Relaxed structures from a DFT study of the reaction Al(C2H5)3* → Al(C2H5)2* + C2H5* on Al/Ni-terminated NiAl(110) precovered with 6.4 Cl per nm²

They can include metastable forms and reference structures, such as a clean host or a free molecule. Learned potentials proposed many of the starting structures, and made any amorphous part.

A slab (Al32Cl6Ni32), relaxed in rev-vdW-DF2 with the first 32 atoms held:
70
Lattice="9.9787 0 0 -3.3262 9.408 0 0 0 25" pbc="T T F"
Ni 0 0 6
Al 2.495 0 6
Ni 4.989 0 6
Al 7.484 0 6
Al -0.832 2.352 6
Ni 1.663 2.352 6
Al 4.158 2.352 6
Ni 6.652 2.352 6
Ni -1.663 4.704 6
Al 0.832 4.704 6
Ni 3.326 4.704 6
Al 5.821 4.704 6
Al -2.495 7.056 6
Ni 0 7.056 6
Al 2.495 7.056 6
Ni 4.989 7.056 6
Al 0.832 1.176 8.037
Ni 3.326 1.176 8.037
Al 5.821 1.176 8.037
Ni 8.316 1.176 8.037
Ni 0 3.528 8.037
Al 2.495 3.528 8.037
Ni 4.989 3.528 8.037
Al 7.484 3.528 8.037
Al -0.832 5.88 8.037
Ni 1.663 5.88 8.037
Al 4.158 5.88 8.037
Ni 6.653 5.88 8.037
Ni -1.663 8.232 8.037
Al 0.832 8.232 8.037
Ni 3.326 8.232 8.037
Al 5.821 8.232 8.037
Al 2.496 0.017 10.006
Al 7.459 0.006 10.037
Al 9.129 2.375 10.031
Al 0.832 4.676 10.008
Al 2.512 7.071 10.022
Al 7.461 7.059 9.999
Ni 9.965 0.007 10.057
Ni 1.642 2.333 10.121
Al 4.156 2.347 10.055
Ni 6.628 2.378 10.059
Ni -1.665 4.732 10.082
Ni 3.358 4.725 10.133
Al 5.824 4.713 10.063
Ni 0.005 7.042 10.103
Ni 1.644 9.4 10.088
Ni 4.982 7.049 10.182
Ni 1.707 5.837 11.833
Ni -1.703 8.266 11.817
Ni 8.277 1.217 11.944
Ni 3.342 1.117 11.997
Ni -0.057 3.541 11.99
Ni 5.061 3.467 12.018
Ni 6.718 5.908 11.974
Ni 3.275 8.296 12
Al 5.831 1.173 12.145
Al 2.555 3.477 12.082
Al 7.512 3.524 12.143
Al -0.817 5.894 12.134
Al 0.82 8.207 12.135
Al 0.719 1.193 12.162
Al 5.759 8.347 12.151
Al 4.183 5.837 12.291
Cl 1.279 4.067 13.884
Cl 2.106 0.907 13.983
Cl 3.304 7.174 14.007
Cl 6.579 7.189 13.954
Cl 4.679 4.231 14.115
Cl -0.077 7.116 14.059
